Relaxed structures: amorphous C64B36 at 1.991 g/cm³

A learned potential made each cell by melting and quenching, and DFT then relaxed it at 0 K.

A cell of the glass, at a fixed density (36 B and 64 C atoms), relaxed in r2SCAN+rVV10:
100
Lattice="9.8843 0 0 0 9.8843 0 0 0 9.8843" pbc="T T T"
B 0.524 1.003 0.039
C 6.634 4.422 0.002
C 6.636 7.682 0.03
C 0.185 9.393 0.197
B 8.106 5.09 0.335
C 1.533 5.696 0.255
B 5.292 7.103 0.338
B 2.981 6.317 0.477
B 1.262 7.206 0.741
B 6.528 5.873 0.784
C 9.855 2.124 0.949
C 6.171 3.218 0.913
B 3.511 3.496 0.992
B 7.263 0.077 1.079
C 7.3 8.412 1.164
B 8.974 9.089 1.249
C 8.631 1.902 1.547
B 2.542 5.026 1.472
B 0.71 3.299 1.574
C 4.887 3.388 1.665
C 7.758 5.949 1.654
B 7.453 2.9 1.799
B 0.834 5.61 1.764
C 4.897 6.955 1.841
C 2.272 3.425 1.888
B 8.254 7.398 1.94
C 3.6 6.386 2.012
C 8.291 0.583 2.078
C 0.867 7.232 2.249
C 9.831 4.466 2.387
B 8.327 4.722 2.408
C 9.551 8.064 2.455
B 6.715 8.462 2.728
C 5.554 7.564 2.945
C 4.912 3.238 3.057
C 7.57 3.574 3.218
C 2.491 3.014 3.27
C 3.086 6.396 3.328
B 1.6 6.745 3.507
C 8.438 0.26 3.598
B 0.075 3.407 3.611
C 3.779 3.005 3.833
B 6.211 3.323 3.837
B 9.362 8.774 3.809
C 1.342 2.728 4.034
C 7.349 9.146 3.958
C 8.584 3.018 4.211
C 5.182 7.328 4.287
C 4.006 6.533 4.429
B 8.573 1.495 4.571
C 0.926 6.899 4.886
C 0 7.968 5.05
C 7.038 8.776 5.287
C 6.368 3.132 5.361
B 3.896 3.171 5.367
B 1.404 2.422 5.543
C 5.884 7.891 5.453
C 3.76 5.876 5.644
B 7.891 3.148 5.677
B 2.465 5.003 5.776
C 2.509 3.416 6.03
C 1.278 6.018 5.957
B 8.972 0.731 6.096
C 5.255 3.29 6.148
C 9.245 8.09 6.289
C 8.15 9.175 6.428
C 0.324 1.709 6.456
C 5.199 7.541 6.695
C 4.459 6.3 6.761
C 8.627 3.455 6.986
C 0.675 6.177 7.226
C 0.005 2.892 7.274
C 9.512 7.143 7.287
B 2.572 3.799 7.453
B 5.283 3.752 7.643
C 4.671 8.479 7.639
B 5.054 0.049 7.943
B 7.47 9.041 7.889
B 8.027 4.445 7.988
C 1.044 3.627 8.199
C 3.804 4.241 8.238
B 4.136 5.733 8.173
C 3.963 1.008 8.389
C 6.549 4.218 8.427
B 8.535 6.76 8.396
C 6.498 0.203 8.459
C 2.642 0.537 8.633
B 0.688 5.223 8.604
C 7.427 7.743 8.694
C 3.754 8.074 8.656
C 1.936 2.804 8.921
C 1.667 1.421 9.027
C 4.363 2.159 9.041
C 8.941 5.311 8.966
B 2.485 8.92 8.968
C 3.355 3.248 9.347
C 4.007 6.77 9.301
C 6.548 0.744 9.739
B 5.725 2.051 9.81
C 1.194 8.478 9.766

A cell of the glass, at a fixed density (36 B and 64 C atoms), relaxed in r2SCAN+rVV10:
100
Lattice="9.8843 0 0 0 9.8843 0 0 0 9.8843" pbc="T T T"
B 2.466 0.361 0.047
C 2.385 5.356 0.358
C 1.302 9.225 0.486
B 4.009 0.114 0.715
C 5.336 1.047 0.68
B 8.055 8.63 0.714
B 2.146 7.914 0.807
C 7.916 0.295 0.968
C 3.282 2.751 1.207
C 7.962 2.981 1.155
B 6.367 0.116 1.347
C 8.207 5.469 1.34
B 2.801 1.274 1.6
B 4.663 2.067 1.642
C 4.339 8.756 1.648
C 2.898 5.132 1.719
C 3.357 7.752 1.783
C 8.775 7.876 1.795
B 7.929 1.601 1.889
C 8.366 4.154 1.852
C 0.944 9.671 1.892
C 3.234 3.857 2.13
C 8.77 6.542 2.166
C 5.677 8.898 2.178
B 3.261 6.421 2.507
C 1.819 0.636 2.566
B 9.607 8.954 2.551
C 4.777 2.376 3.155
B 9.046 3.938 3.215
C 3.841 3.406 3.39
C 7.856 1.696 3.469
C 9.464 6.393 3.459
B 6.294 8.593 3.557
C 9.782 5.112 3.925
C 8.854 2.611 3.997
C 3.276 6.452 4.045
C 9.324 9.294 4.042
B 7.757 9.4 3.999
B 1.788 0.857 4.104
B 5.391 1.527 4.283
B 9.734 7.69 4.337
C 6.925 0.993 4.389
B 0.517 2.071 4.442
C 3.216 3.904 4.636
B 2.37 5.221 4.565
C 5.445 8.037 4.749
C 0.41 0.393 4.78
C 4.227 7.131 4.814
B 2.176 2.596 4.911
C 0.782 4.836 5.075
C 2.857 1.251 5.35
C 4.403 1.31 5.463
B 9.176 2.525 5.511
C 0.718 3.347 5.7
C 0.515 7.451 5.689
C 7.411 0.577 5.777
C 4.113 4.021 5.842
B 5.041 2.873 6.039
C 5.908 8.364 6.044
B 0.83 6.008 6.137
C 0.515 0.032 6.22
B 4.255 6.63 6.232
C 8.435 1.5 6.472
C 0.767 8.488 6.549
C 7.014 9.275 6.497
C 4.355 5.17 6.609
B 2.145 0.653 6.674
B 4.919 1.179 6.818
C 6.236 3.067 6.955
C 9.388 0.558 7.108
B 1.315 3.193 7.154
C 5.11 7.682 7.159
B 7.328 2.132 7.386
B 3.913 8.462 7.371
C 1.267 5.727 7.56
C 2.714 9.238 7.582
C 1.795 1.807 7.693
C 5.341 5.214 7.654
C 6.226 4.165 7.896
C 1.397 8.396 7.88
B 7.71 9.03 7.951
C 1.536 4.454 8.064
B 5.816 6.609 8.073
C 4.869 0.874 8.241
C 9.13 0.035 8.412
B 1.614 6.936 8.409
B 3.543 0.228 8.702
C 7.127 1.829 8.903
C 2.224 1.619 8.975
B 0.526 9.147 9.013
C 7.083 4.281 9.12
C 6.957 6.863 9.075
C 5.736 1.327 9.196
C 7.481 8.143 9.211
B 8.12 0.762 9.398
C 2.083 4.27 9.369
C 7.442 3.084 9.712
B 2.558 2.896 9.79
C 2.119 6.674 9.808
B 7.425 5.604 9.866

A cell of the glass, at a fixed density (36 B and 64 C atoms), relaxed in r2SCAN+rVV10:
100
Lattice="9.8843 0 0 0 9.8843 0 0 0 9.8843" pbc="T T T"
C 1.319 0.736 0.328
C 7.548 7.885 0.339
B 2.639 9.852 0.253
C 9.158 5.084 0.526
B 7.009 3.35 0.561
C 9.316 2.673 0.661
B 5.299 6.261 0.692
B 1.32 6.655 0.712
C 6.57 7.207 0.738
B 5.487 8.984 0.659
C 6.254 0.599 0.9
C 5.449 3.33 0.868
C 8.437 3.854 1.11
C 0.382 0.576 1.339
B 5.154 1.746 1.275
C 0.099 5.838 1.323
C 9.274 1.538 1.466
C 2.823 8.884 1.452
C 1.736 7.83 1.671
C 4.673 4.114 1.88
C 4.656 5.506 1.956
B 4.308 8.631 2.146
B 6.884 0.741 2.407
C 4.045 1.636 2.378
B 0.205 9.482 2.528
C 8.363 1.296 2.631
C 8.403 3.79 2.628
B 3.188 0.136 2.657
C 9.521 5.946 2.719
C 0.759 8.095 2.671
B 3.886 3.146 2.857
B 4.738 0.391 3.171
C 4.069 6.127 3.192
C 8.104 2.587 3.29
C 9.724 7.176 3.345
C 3.945 7.561 3.307
C 8.84 9.848 3.319
C 8.699 4.97 3.356
C 6.099 0.558 3.88
C 3.24 3.879 4.099
C 3.536 5.301 4.246
C 2.695 9.588 4.156
C 8.262 8.983 4.29
C 8.784 7.576 4.426
C 3.126 8.194 4.394
B 7.477 2.663 4.654
C 8.345 5.139 4.751
B 6.926 9.465 4.932
C 1.832 0.438 5.042
C 6.353 1.644 4.957
C 2.355 3.372 5.103
B 1.537 2.014 5.255
C 8.265 6.467 5.305
C 8.008 3.887 5.47
B 3.231 6.007 5.639
C 2.757 7.498 5.578
C 0.212 2.156 6.103
B 0.889 9.716 6.149
C 5.459 1.565 6.162
C 6.235 9.044 6.274
B 2.113 4.312 6.36
B 9.493 3.549 6.494
B 1.76 8.104 6.557
C 9.601 0.922 6.652
C 4.698 2.643 6.733
C 7.544 6.5 6.718
C 5.293 0.225 6.761
C 7.75 3.783 6.9
B 6.351 7.604 6.927
C 0.735 4.55 7.047
C 3.367 5.124 7.014
B 4.655 4.194 7.115
B 0.338 8.467 7.114
B 7.019 5.098 7.365
B 3.519 2.256 7.549
C 8.503 1.06 7.554
B 7.781 2.488 7.718
B 6.42 9.428 7.924
B 8.714 6.48 8.009
B 4.564 9.857 8.119
B 1.151 7.456 8.178
C 5.679 4.814 8.273
B 0.717 5.489 8.26
B 5.308 7.374 8.258
C 9.443 7.915 8.277
B 9.771 3.907 8.365
B 3.304 5.897 8.447
C 2.539 1.731 8.498
C 7.806 0.191 8.621
C 3.4 0.67 8.881
C 9.16 5.218 8.945
C 4.844 6.023 8.988
C 1.866 6.366 9.042
C 5.269 8.746 8.951
C 6.963 2.453 9.051
B 5.764 3.522 9.2
B 8.381 8.662 9.162
C 1.291 1.803 9.301
C 0.267 2.777 9.385
C 7.023 1.088 9.565
